Relaxed structures from a DFT study of interstitial H in amorphous InGaZnO4 of low density (5.24 g/cm³)

They can include metastable forms and reference structures, such as a clean host or a free molecule. Learned potentials proposed many of the starting structures, and made any amorphous part.

A periodic cell (Ga24HIn24O96Zn24, charge +1), relaxed in r2SCAN:
169
Lattice="13.1922 0 0 0 13.1922 0 0 0 13.1922" pbc="T T T"
In 4.556 11.099 0.241
O 9.913 6.738 0.349
Ga 8.28 0.736 0.41
O 11.436 2.805 0.395
O 5.889 8.344 0.37
O 12.193 11.749 0.448
In 11.619 0.608 0.583
O 2.744 12.357 0.738
O 7.11 5.507 0.869
Zn 12.779 4.062 0.991
O 0.425 0.773 1.14
Ga 9.813 3.382 1.104
O 8.407 2.276 1.395
O 12.783 6.052 1.358
O 1.323 9.822 1.502
Zn 7.296 11.213 1.476
In 0.841 11.908 1.575
Zn 4.446 6.256 1.671
O 5.474 12.206 1.697
O 3.385 4.606 1.789
O 8.433 12.714 1.777
O 2.727 7.336 1.977
In 4.102 0.562 2.057
In 10.794 6.548 2.224
Zn 1.077 2.13 2.255
Zn 5.842 8.618 2.298
In 1.527 5.659 2.4
O 4.2 9.753 2.409
O 10.217 4.515 2.492
O 10.954 0.517 2.617
Ga 7.413 5.924 2.612
Ga 2.526 9.019 2.712
O 0.482 3.865 2.852
O 7.105 9.934 2.915
O 2.798 1.871 2.991
O 5.463 1.972 2.957
Zn 7.326 2.406 2.986
O 5.747 6.761 3.001
Zn 4.092 3.363 3.118
O 8.831 7.029 3.094
Ga 9.294 0.018 3.384
O 7.19 4.319 3.505
O 0.072 11.904 3.473
O 3.208 12.38 3.517
O 11.838 7.555 3.732
In 4.958 11.262 3.702
Ga 12.3 0.222 3.858
Zn 8.265 8.756 3.979
O 0.433 1.459 4.237
O 8.662 1.543 4.27
Zn 10.089 4.529 4.409
O 1.329 6.235 4.414
O 1.826 9.264 4.406
O 6.158 12.833 4.416
O 9.163 11.782 4.554
O 4.159 4.387 4.716
Zn 11.379 9.05 4.703
In 2.283 0.509 4.787
Zn 5.034 6.08 4.771
Ga 12.769 6.488 4.918
Zn 0.751 10.799 4.916
Zn 5.443 1.299 4.982
In 0.145 3.412 5.005
O 11.889 4.918 4.983
Ga 7.182 4.18 5.324
O 11.31 0.145 5.351
O 4.25 7.719 5.378
O 9.632 9.229 5.373
O 7.201 8.073 5.457
O 5.555 10.46 5.56
In 7.338 11.605 5.595
In 2.244 7.654 5.679
O 3.702 1.607 5.827
O 8.875 4.799 5.764
O 12.252 10.264 5.846
Zn 10.673 11.554 5.826
O 6.705 2.542 5.94
Ga 8.26 1.54 6.108
Ga 3.489 3.441 6.135
Ga 5.622 8.717 6.057
O 1.517 12.182 6.06
O 6.309 5.552 6.209
Zn 8.089 6.544 6.215
O 1.711 3.84 6.325
O 0.068 7.395 6.509
O 7.692 0.006 6.902
O 12.499 2.731 6.862
In 11.4 1.095 7.166
Ga 9.245 9.095 7.162
O 9.516 2.243 7.319
Zn 12.404 9.1 7.52
O 7.944 10.457 7.485
O 4.382 3.744 7.69
O 8.929 7.37 7.721
O 10.476 12.44 7.705
O 2.53 7.116 7.757
Ga 1.247 12.046 7.829
Zn 6.035 4.757 7.946
O 5.524 8.693 7.938
Zn 0.741 3.342 7.969
Ga 0.812 6.58 8.104
O 10.642 9.654 8.25
Zn 8.588 12.358 8.319
O 13.139 0.099 8.409
O 0.332 10.546 8.552
Ga 9.243 3.45 8.712
O 2.82 12.339 8.74
O 7.766 4.579 8.799
Ga 6.758 9.78 8.782
O 0.332 5.051 8.934
Zn 3.059 0.968 9.07
In 4.146 7.615 9.098
O 12.992 7.781 9.134
In 11.699 11.62 9.161
O 1.602 2.201 9.334
O 10.328 4.852 9.498
O 5.033 5.69 9.454
In 8.746 6.401 9.541
O 2.984 9.326 9.649
In 3.911 3.764 9.657
O 5.987 11.133 9.763
O 4.519 1.774 9.931
Zn 11.786 6.306 9.894
O 7.889 8.907 9.922
Ga 0.06 1.133 10.042
In 3.941 11.12 9.991
Zn 9.802 9.386 10.119
O 9.602 2.323 10.194
In 0.965 9.17 10.168
O 8.707 12.482 10.203
O 11.647 0.115 10.504
O 10.319 7.459 10.602
O 12.571 2.711 10.707
Ga 9.877 0.593 10.789
O 11.345 10.386 10.765
O 2.698 4.704 10.945
In 0.731 4.25 11.009
O 5.267 7.952 10.954
Zn 7.109 12.038 11.23
O 1.215 0.133 11.319
In 10.845 3.699 11.325
O 7.705 6.428 11.427
H 0.908 12.395 11.437
In 5.742 5.748 11.454
O 12.273 5.445 11.607
O 4.105 12.417 11.636
In 5.379 1.68 11.782
O 5.154 3.765 11.808
O 0.78 10.549 11.803
O 1.292 7.836 11.938
In 7.163 8.901 11.957
O 6.979 0.579 12.307
Ga 2.712 0.228 12.434
Ga 10.326 8.088 12.39
O 9.107 9.401 12.358
Ga 12.124 10.456 12.397
O 9.853 0.628 12.641
Ga 4.358 8.006 12.576
O 3.424 9.563 12.623
O 9.316 4.131 12.651
O 6.612 10.864 12.718
Zn 13.002 6.899 12.799
In 3.27 4.067 12.938
O 4.213 6.197 12.886
Ga 8.491 5.719 12.957
O 11.959 8.676 12.98
Ga 1.619 9.311 12.977
O 3.665 1.698 13.076
O 1.197 3.93 13.097

A periodic cell (Ga24HIn24O96Zn24, charge +1), relaxed in HSE06:
169
Lattice="13.1922 0 0 0 13.1922 0 0 0 13.1922" pbc="T T T"
In 4.543 11.131 0.203
O 9.969 6.671 0.315
Ga 8.277 0.739 0.409
O 11.444 2.79 0.413
O 5.867 8.375 0.36
O 12.198 11.75 0.422
In 11.602 0.597 0.605
O 2.737 12.39 0.746
O 7.128 5.517 0.838
Zn 12.798 4.053 0.983
Ga 9.827 3.378 1.102
O 0.389 0.763 1.177
O 8.419 2.277 1.39
O 12.796 6.045 1.36
O 1.321 9.833 1.494
Zn 7.294 11.202 1.469
In 0.827 11.91 1.556
Zn 4.408 6.266 1.667
O 5.447 12.175 1.698
O 3.365 4.605 1.776
O 8.417 12.717 1.777
O 2.696 7.327 1.996
In 4.113 0.539 2.09
In 10.789 6.529 2.21
Zn 1.09 2.114 2.272
Zn 5.825 8.619 2.292
In 1.514 5.654 2.42
O 10.23 4.506 2.494
O 4.185 9.727 2.467
O 10.951 0.477 2.63
Ga 7.405 5.919 2.583
Ga 2.506 9.014 2.715
O 0.492 3.856 2.857
O 7.097 9.924 2.909
O 2.81 1.852 2.991
O 5.466 1.963 2.954
Zn 7.331 2.405 2.976
O 5.74 6.748 2.98
O 8.825 7.023 3.045
Zn 4.088 3.358 3.108
Ga 9.287 13.187 3.386
O 7.199 4.321 3.491
O 0.089 11.899 3.459
O 3.236 12.384 3.553
O 11.817 7.508 3.741
In 4.96 11.241 3.711
Ga 12.314 0.207 3.855
Zn 8.25 8.727 3.962
O 0.445 1.442 4.248
O 8.663 1.521 4.267
Zn 10.126 4.524 4.416
O 1.332 6.239 4.426
O 1.816 9.244 4.414
O 6.149 12.815 4.42
O 9.158 11.774 4.575
O 4.159 4.382 4.712
Zn 11.364 9.03 4.68
In 2.294 0.502 4.801
Zn 5.046 6.077 4.77
Ga 12.775 6.473 4.93
Zn 0.755 10.798 4.912
Zn 5.452 1.294 4.983
In 0.16 3.389 5.01
O 11.919 4.893 5.005
Ga 7.205 4.18 5.305
O 11.337 0.129 5.355
O 4.257 7.698 5.431
O 9.623 9.174 5.363
O 7.192 8.054 5.455
O 5.571 10.452 5.564
In 7.332 11.615 5.603
O 8.885 4.816 5.744
In 2.253 7.649 5.681
O 3.706 1.604 5.825
O 12.246 10.245 5.815
Zn 10.685 11.55 5.831
O 6.729 2.545 5.923
Ga 8.27 1.535 6.102
Ga 3.499 3.438 6.132
Ga 5.631 8.717 6.072
O 1.512 12.181 6.065
O 6.319 5.526 6.203
Zn 8.079 6.538 6.241
O 1.72 3.816 6.314
O 0.068 7.386 6.516
O 7.696 0.009 6.898
O 12.509 2.704 6.855
Ga 9.226 9.082 7.142
In 11.415 1.079 7.157
O 9.534 2.225 7.313
Zn 12.418 9.111 7.504
O 7.951 10.457 7.482
O 4.373 3.739 7.7
O 10.499 12.43 7.717
O 2.525 7.151 7.769
O 8.842 7.395 7.781
Ga 1.242 12.057 7.832
Zn 6.041 4.738 7.939
Zn 0.74 3.347 7.964
O 5.549 8.71 7.956
Ga 0.816 6.591 8.11
O 10.645 9.624 8.208
Zn 8.605 12.368 8.313
O 13.134 0.095 8.418
O 0.328 10.554 8.566
Ga 9.258 3.422 8.711
O 2.816 12.369 8.726
O 7.784 4.544 8.779
Ga 6.766 9.819 8.797
O 0.354 5.058 8.927
Zn 3.084 1 9.061
In 4.165 7.631 9.087
O 13.004 7.789 9.146
In 11.713 11.635 9.182
O 1.592 2.191 9.327
O 10.34 4.844 9.492
O 5.043 5.703 9.451
In 8.76 6.335 9.545
In 3.934 3.792 9.665
O 3.004 9.341 9.653
O 5.963 11.193 9.713
Zn 11.788 6.331 9.914
In 3.936 11.149 9.949
Ga 0.068 1.141 10.047
O 4.53 1.807 9.951
O 7.892 9.053 10.006
Zn 9.829 9.344 10.032
O 9.622 2.327 10.199
In 1 9.158 10.161
O 8.68 12.543 10.193
O 11.65 0.13 10.499
O 10.286 7.468 10.615
O 12.574 2.722 10.699
Ga 9.883 0.599 10.799
O 11.237 10.447 10.781
O 2.694 4.693 10.937
O 5.264 7.958 10.949
In 0.734 4.248 10.997
Zn 7.077 12.085 11.2
O 1.212 0.147 11.337
In 10.858 3.702 11.318
O 7.715 6.38 11.395
H 0.906 12.414 11.45
In 5.738 5.785 11.456
O 12.286 5.443 11.595
O 4.064 12.39 11.623
In 5.396 1.749 11.795
O 5.151 3.81 11.816
O 0.746 10.535 11.773
O 1.293 7.848 11.939
In 7.161 8.957 11.997
O 6.961 0.618 12.316
Ga 2.724 0.247 12.433
Ga 10.289 8.096 12.413
Ga 12.096 10.454 12.375
O 9.853 0.617 12.649
O 9.335 4.111 12.642
Ga 4.35 8.028 12.562
O 9.047 9.349 12.599
O 3.41 9.574 12.651
O 6.586 10.908 12.694
Zn 12.994 6.903 12.8
In 3.259 4.088 12.929
Ga 8.511 5.702 12.932
O 4.205 6.223 12.877
O 11.944 8.677 12.939
O 3.677 1.715 13.048
Ga 1.601 9.327 12.968
O 1.2 3.912 13.069

A periodic cell (Ga24HIn24O96Zn24, charge +1), relaxed in r2SCAN:
169
Lattice="13.1922 0 0 0 13.1922 0 0 0 13.1922" pbc="T T T"
O 3.662 1.846 0.044
O 10.06 6.657 0.29
Ga 8.218 0.736 0.419
O 11.499 2.668 0.39
O 6.128 8.285 0.378
O 12.345 11.753 0.486
O 2.725 12.627 0.497
In 11.576 0.491 0.598
Zn 12.971 3.847 0.859
O 7.23 5.414 0.854
O 0.525 0.835 1.039
Ga 9.896 3.315 1.102
O 12.91 5.902 1.159
O 8.482 2.241 1.435
Zn 7.236 11.169 1.438
O 1.468 9.861 1.485
In 1.078 11.934 1.649
O 3.293 4.606 1.748
Zn 4.368 6.289 1.689
O 5.387 12.14 1.676
O 8.375 12.686 1.769
In 4.102 0.595 1.959
O 2.619 7.298 2
In 10.816 6.48 2.213
Zn 5.911 8.606 2.288
Zn 1.05 2.087 2.403
O 10.303 4.454 2.483
In 1.526 5.603 2.516
O 10.954 0.445 2.625
Ga 7.421 5.883 2.583
O 4.237 9.549 2.651
O 0.412 3.841 2.81
Ga 2.519 8.968 2.776
O 5.465 1.974 2.906
O 7.179 9.918 2.909
O 2.804 1.845 3.006
Zn 7.332 2.408 2.961
O 5.754 6.708 2.956
Zn 4.093 3.356 3.059
O 8.87 6.963 3.07
O 0.073 11.889 3.445
O 3.021 12.327 3.367
Ga 9.253 13.154 3.354
O 7.234 4.294 3.522
O 11.932 7.538 3.629
In 4.827 11.241 3.674
Ga 12.264 0.151 3.905
Zn 8.318 8.718 3.942
O 0.384 1.433 4.218
O 8.628 1.473 4.251
Zn 10.036 4.522 4.38
O 1.755 9.237 4.446
O 6.03 12.787 4.393
O 1.31 6.214 4.48
O 9.148 11.738 4.548
O 4.053 4.421 4.622
Zn 11.455 9.046 4.612
Zn 5.039 6.044 4.731
In 2.296 0.503 4.772
Zn 5.428 1.308 4.934
O 11.843 4.949 4.949
Zn 0.749 10.825 4.944
In 0.035 3.392 4.989
Ga 12.75 6.5 4.951
Ga 7.197 4.144 5.344
O 9.714 9.12 5.316
O 11.308 0.112 5.408
O 4.237 7.667 5.36
O 7.222 8.053 5.407
O 5.498 10.418 5.541
In 7.279 11.538 5.514
O 3.695 1.648 5.746
In 2.25 7.643 5.72
O 8.887 4.757 5.788
O 12.235 10.266 5.817
Zn 10.633 11.528 5.845
O 6.692 2.501 5.918
Ga 5.623 8.666 6.003
Ga 8.221 1.46 6.081
Ga 3.429 3.47 6.076
O 1.466 12.251 6.076
O 1.632 3.827 6.233
O 6.316 5.541 6.162
Zn 8.091 6.524 6.193
O 0.046 7.409 6.532
O 12.404 2.735 6.834
O 7.659 13.106 6.846
Ga 9.312 9.032 7.104
In 11.348 1.082 7.224
O 9.457 2.19 7.288
O 7.991 10.361 7.399
Zn 12.452 9.108 7.501
O 4.311 3.926 7.585
O 9.021 7.306 7.673
O 10.441 12.41 7.745
O 2.534 7.121 7.792
Zn 0.642 3.397 7.888
Zn 5.975 4.828 7.939
O 5.589 8.546 7.883
Ga 1.22 12.164 7.862
Ga 0.814 6.64 8.159
O 10.672 9.614 8.243
Zn 8.509 12.255 8.291
O 13.081 0.178 8.515
O 0.339 10.611 8.499
Ga 9.142 3.402 8.66
O 7.719 4.585 8.748
Ga 6.839 9.627 8.704
O 2.736 12.511 8.808
O 0.167 5.135 8.944
In 4.164 7.661 9.147
O 13.055 7.865 9.173
In 11.654 11.51 9.153
O 1.82 2.769 9.254
In 3.73 3.854 9.542
O 10.268 4.74 9.481
O 4.98 5.71 9.483
In 8.76 6.381 9.517
O 3.049 9.425 9.623
O 6.062 11.024 9.562
Zn 2.725 1.029 9.686
Zn 11.821 6.162 9.822
In 4.038 11.26 9.78
O 4.39 1.916 9.941
O 7.98 8.768 9.861
O 9.487 2.179 10.115
Zn 9.905 9.272 10.12
In 1.017 9.275 10.154
O 8.573 12.395 10.178
Ga 13.005 0.887 10.275
O 12.442 2.608 10.451
O 10.455 7.323 10.599
O 11.492 13.078 10.65
Ga 9.712 0.471 10.809
In 0.831 3.916 10.846
O 11.551 10.212 10.753
O 2.642 4.843 11.045
O 5.372 7.978 10.954
Zn 6.864 12.133 11.133
O 1.387 0.689 11.199
In 10.74 3.493 11.214
O 4.655 12.564 11.322
O 7.763 6.341 11.401
In 5.765 5.722 11.464
O 12.277 5.118 11.581
In 5.229 1.631 11.757
O 0.899 10.597 11.796
O 5.201 3.778 11.905
In 7.271 8.953 11.915
O 1.517 7.957 11.993
O 9.264 9.337 12.221
O 6.93 0.657 12.335
Ga 10.495 8.039 12.364
Ga 12.285 10.48 12.402
H 12.1 5.49 12.46
Ga 4.558 8.091 12.616
O 9.801 0.605 12.652
O 9.419 4.08 12.659
O 3.675 9.688 12.684
O 6.685 10.883 12.675
Ga 1.912 1.113 12.913
O 1.291 3.193 12.905
In 3.334 4.086 12.907
Ga 8.573 5.675 12.92
O 4.271 6.291 12.924
Ga 1.882 9.511 12.928
O 12.059 8.705 13.065
In 4.589 11.497 13.097
Zn 0.24 7.282 13.175

A periodic cell (Ga24HIn24O96Zn24, charge +1), relaxed in HSE06:
169
Lattice="13.1922 0 0 0 13.1922 0 0 0 13.1922" pbc="T T T"
O 3.663 1.833 0.049
O 10.056 6.645 0.285
O 6.119 8.303 0.35
Ga 8.223 0.751 0.414
O 11.508 2.649 0.454
O 12.332 11.758 0.463
O 2.71 12.625 0.514
In 11.564 0.491 0.619
O 7.245 5.412 0.846
Zn 12.979 3.842 0.874
O 0.516 0.829 1.035
Ga 9.908 3.321 1.114
O 12.93 5.893 1.15
O 8.487 2.254 1.426
Zn 7.233 11.186 1.435
O 1.471 9.867 1.467
In 1.037 11.926 1.604
O 3.283 4.609 1.741
Zn 4.346 6.296 1.671
O 5.371 12.137 1.663
O 8.377 12.701 1.764
In 4.098 0.579 1.981
O 2.601 7.301 2.005
In 10.772 6.483 2.212
Zn 5.902 8.609 2.266
Zn 1.054 2.071 2.412
O 10.3 4.466 2.494
In 1.521 5.603 2.512
O 10.961 0.404 2.638
Ga 7.408 5.882 2.57
O 4.234 9.549 2.669
O 0.433 3.835 2.824
Ga 2.517 8.975 2.766
O 5.463 1.964 2.906
O 5.743 6.705 2.935
O 7.173 9.915 2.887
O 2.806 1.833 3.005
Zn 7.331 2.414 2.952
O 8.846 6.976 3.042
Zn 4.085 3.35 3.059
O 0.112 11.898 3.43
O 3.081 12.341 3.409
Ga 9.251 13.142 3.357
O 7.225 4.3 3.517
O 11.896 7.495 3.643
In 4.853 11.234 3.675
Ga 12.282 0.137 3.908
Zn 8.295 8.716 3.943
O 0.396 1.42 4.227
O 8.64 1.466 4.247
Zn 10.079 4.509 4.406
O 1.759 9.228 4.439
O 6.05 12.777 4.393
O 1.311 6.226 4.47
O 4.061 4.414 4.625
Zn 11.427 9.02 4.612
O 9.141 11.738 4.562
Zn 5.048 6.046 4.729
In 2.307 0.49 4.78
Zn 5.434 1.299 4.932
Zn 0.756 10.82 4.94
In 0.065 3.37 4.997
O 11.878 4.916 4.98
Ga 12.756 6.48 4.952
Ga 7.206 4.146 5.333
O 9.696 9.098 5.33
O 11.336 0.091 5.413
O 4.238 7.658 5.385
O 7.202 8.035 5.401
O 5.52 10.418 5.537
In 7.28 11.555 5.535
O 3.696 1.644 5.737
In 2.254 7.641 5.705
O 8.887 4.77 5.772
O 12.235 10.247 5.792
Zn 10.639 11.521 5.848
O 6.712 2.501 5.902
Ga 5.622 8.671 6.006
Ga 8.232 1.462 6.073
Ga 3.439 3.463 6.073
O 1.469 12.247 6.082
O 1.645 3.823 6.234
O 6.315 5.521 6.167
Zn 8.077 6.523 6.21
O 0.042 7.402 6.526
O 12.428 2.704 6.83
O 7.667 13.119 6.849
Ga 9.301 9.029 7.116
In 11.362 1.069 7.213
O 9.476 2.182 7.28
O 7.993 10.366 7.404
Zn 12.452 9.119 7.497
O 4.308 3.898 7.594
O 8.967 7.32 7.711
O 2.529 7.15 7.784
O 10.456 12.409 7.75
Zn 0.641 3.417 7.89
Zn 5.972 4.804 7.941
O 5.59 8.568 7.886
Ga 1.22 12.172 7.866
Ga 0.816 6.655 8.148
O 10.671 9.608 8.236
Zn 8.52 12.267 8.293
O 13.086 0.18 8.52
O 0.335 10.62 8.51
Ga 9.145 3.385 8.652
O 7.73 4.563 8.736
Ga 6.833 9.651 8.71
O 2.736 12.518 8.806
O 0.182 5.152 8.941
In 4.174 7.667 9.129
O 13.073 7.879 9.173
In 11.657 11.513 9.158
O 1.808 2.771 9.264
In 3.705 3.854 9.531
O 10.276 4.734 9.464
O 4.958 5.704 9.48
In 8.768 6.339 9.518
O 6.047 11.064 9.526
O 3.066 9.436 9.622
Zn 2.734 1.031 9.707
Zn 11.839 6.178 9.829
In 4.04 11.275 9.762
O 7.958 8.83 9.896
O 4.383 1.945 9.983
O 9.493 2.187 10.116
In 1.05 9.272 10.141
Zn 9.886 9.268 10.121
O 8.555 12.437 10.177
Ga 13.006 0.89 10.276
O 12.445 2.607 10.484
O 10.441 7.318 10.598
O 11.487 13.091 10.627
Ga 9.716 0.48 10.813
O 11.483 10.252 10.763
In 0.836 3.9 10.862
O 5.364 7.975 10.932
O 2.646 4.808 11.059
Zn 6.841 12.164 11.12
O 1.382 0.695 11.207
In 10.74 3.511 11.187
O 4.64 12.561 11.317
O 7.756 6.279 11.371
In 5.744 5.727 11.453
O 12.29 5.117 11.573
In 5.237 1.669 11.782
O 0.873 10.579 11.777
In 7.265 8.996 11.926
O 5.215 3.795 11.962
O 1.516 7.969 11.988
O 6.923 0.684 12.342
O 9.249 9.315 12.262
Ga 10.481 8.028 12.366
Ga 12.264 10.473 12.388
H 12.132 5.473 12.457
Ga 4.556 8.105 12.587
O 9.807 0.607 12.655
O 9.464 4.082 12.662
O 3.673 9.7 12.685
O 6.672 10.908 12.662
Ga 1.912 1.111 12.92
O 1.299 3.183 12.913
In 3.336 4.07 12.916
Ga 8.573 5.657 12.901
O 4.268 6.313 12.907
Ga 1.882 9.52 12.911
O 12.048 8.702 13.047
In 4.579 11.511 13.087
Zn 0.238 7.295 13.18

A periodic cell (Ga24HIn24O96Zn24, charge +1), relaxed in r2SCAN:
169
Lattice="13.1922 0 0 0 13.1922 0 0 0 13.1922" pbc="T T T"
In 4.6 11.131 0.158
O 11.489 2.739 0.333
Ga 8.18 0.772 0.423
O 9.947 6.72 0.357
O 6.048 8.452 0.374
O 12.087 11.639 0.506
In 11.552 0.508 0.58
O 2.697 12.238 0.745
Zn 12.94 3.982 0.787
O 7.167 5.514 0.867
O 0.402 0.664 1.028
Ga 9.882 3.35 1.077
O 12.869 5.953 1.267
O 8.425 2.308 1.387
Zn 7.286 11.215 1.533
O 1.313 9.738 1.574
In 0.776 11.801 1.571
O 3.324 4.661 1.72
O 5.436 12.139 1.718
Zn 4.433 6.29 1.786
O 8.362 12.758 1.795
In 4.071 0.477 2.089
O 2.723 7.318 2.059
Zn 1.022 2.014 2.191
In 10.886 6.505 2.201
Zn 5.906 8.629 2.319
O 10.257 4.492 2.459
In 1.508 5.649 2.467
O 4.236 9.674 2.523
O 10.938 0.481 2.621
Ga 7.479 5.919 2.604
O 0.496 3.799 2.739
Ga 2.54 9.004 2.785
O 2.771 1.849 2.896
O 5.452 1.959 2.875
O 7.184 9.919 2.948
Zn 7.316 2.422 2.958
Zn 4.06 3.346 2.995
O 5.824 6.774 3.011
O 8.91 6.99 3.13
Ga 9.268 0.016 3.384
O 7.236 4.316 3.501
O 0.028 11.838 3.479
O 3.158 12.354 3.563
O 11.916 7.569 3.686
In 4.901 11.227 3.759
Ga 12.272 0.16 3.874
Zn 8.342 8.732 3.994
O 0.406 1.42 4.145
O 8.648 1.542 4.259
Zn 10.081 4.541 4.366
O 6.126 12.808 4.399
O 1.341 6.238 4.452
O 1.866 9.291 4.487
O 4.149 4.411 4.576
O 9.158 11.782 4.555
Zn 11.457 9.062 4.671
In 2.264 0.55 4.794
Zn 5.067 6.062 4.758
Zn 5.467 1.31 4.93
In 0.114 3.393 4.879
O 11.901 4.941 4.886
Ga 12.782 6.509 4.944
Zn 0.778 10.83 4.969
Ga 7.224 4.169 5.317
O 11.307 0.12 5.38
O 4.3 7.697 5.392
O 9.714 9.237 5.37
O 7.301 8.133 5.544
O 5.553 10.443 5.598
In 7.33 11.588 5.577
O 3.727 1.666 5.702
In 2.291 7.649 5.702
O 8.918 4.777 5.769
Zn 10.663 11.528 5.838
O 6.715 2.538 5.923
O 12.272 10.272 5.865
Ga 3.491 3.485 6.027
Ga 8.263 1.524 6.098
Ga 5.663 8.696 6.087
O 1.415 12.299 6.09
O 1.696 3.826 6.163
O 6.362 5.564 6.172
Zn 8.143 6.528 6.215
O 0.08 7.435 6.509
O 12.486 2.725 6.74
O 7.69 13.182 6.88
Ga 9.243 9.074 7.141
In 11.415 1.098 7.182
O 9.518 2.208 7.321
Zn 12.44 9.123 7.53
O 7.958 10.448 7.478
O 4.382 3.893 7.551
O 8.987 7.345 7.731
O 10.483 12.443 7.745
Zn 0.69 3.423 7.814
O 2.562 7.093 7.762
Zn 6.06 4.773 7.923
Ga 1.223 12.17 7.876
O 5.534 8.69 7.964
Ga 0.824 6.653 8.117
O 10.645 9.648 8.241
Zn 8.576 12.338 8.303
O 13.093 0.208 8.517
O 0.354 10.629 8.557
Ga 9.24 3.398 8.718
O 2.81 12.511 8.721
O 7.775 4.542 8.791
O 0.186 5.123 8.829
Ga 6.778 9.78 8.793
In 4.138 7.632 9.139
O 13.035 7.853 9.145
O 1.855 2.795 9.224
In 11.667 11.536 9.166
O 5.066 5.703 9.438
Zn 2.766 1.072 9.506
In 3.728 3.889 9.475
O 10.339 4.775 9.492
In 8.802 6.339 9.529
O 2.974 9.357 9.655
O 5.973 11.149 9.727
In 3.919 11.183 9.842
Zn 11.863 6.206 9.859
O 7.939 8.932 9.919
O 4.412 1.943 9.999
Zn 9.894 9.292 10.105
O 9.611 2.263 10.196
In 0.943 9.245 10.232
O 8.62 12.484 10.192
Ga 13.03 0.908 10.284
O 12.528 2.624 10.524
O 10.404 7.358 10.592
O 11.576 10.181 10.714
O 11.535 13.087 10.697
Ga 9.783 0.548 10.829
In 0.825 4.076 10.779
O 2.65 5.085 10.803
O 5.345 7.973 10.944
O 1.463 0.519 11.034
Zn 7.003 12.127 11.198
In 10.889 3.649 11.306
In 5.793 5.773 11.417
O 7.769 6.393 11.406
O 12.402 5.293 11.574
O 4.038 12.329 11.601
In 5.298 1.859 11.8
O 1.365 7.796 11.947
O 0.851 10.513 11.949
O 5.059 3.893 12.006
In 7.289 8.99 11.951
O 6.833 0.658 12.345
O 9.27 9.4 12.261
Ga 10.418 8.021 12.371
Ga 12.182 10.384 12.419
Ga 2.506 13.13 12.359
O 9.374 4.112 12.633
Ga 4.522 8.107 12.589
O 9.757 0.609 12.671
Zn 13.074 6.823 12.71
O 3.463 9.539 12.729
O 6.678 10.935 12.705
In 3.176 4.598 12.794
O 1.36 3.584 12.877
Ga 8.538 5.692 12.948
O 4.348 6.343 12.969
O 12.034 8.588 13.004
O 3.514 1.483 13.087
Ga 1.666 9.221 13.053
H 2.806 2.163 13.177
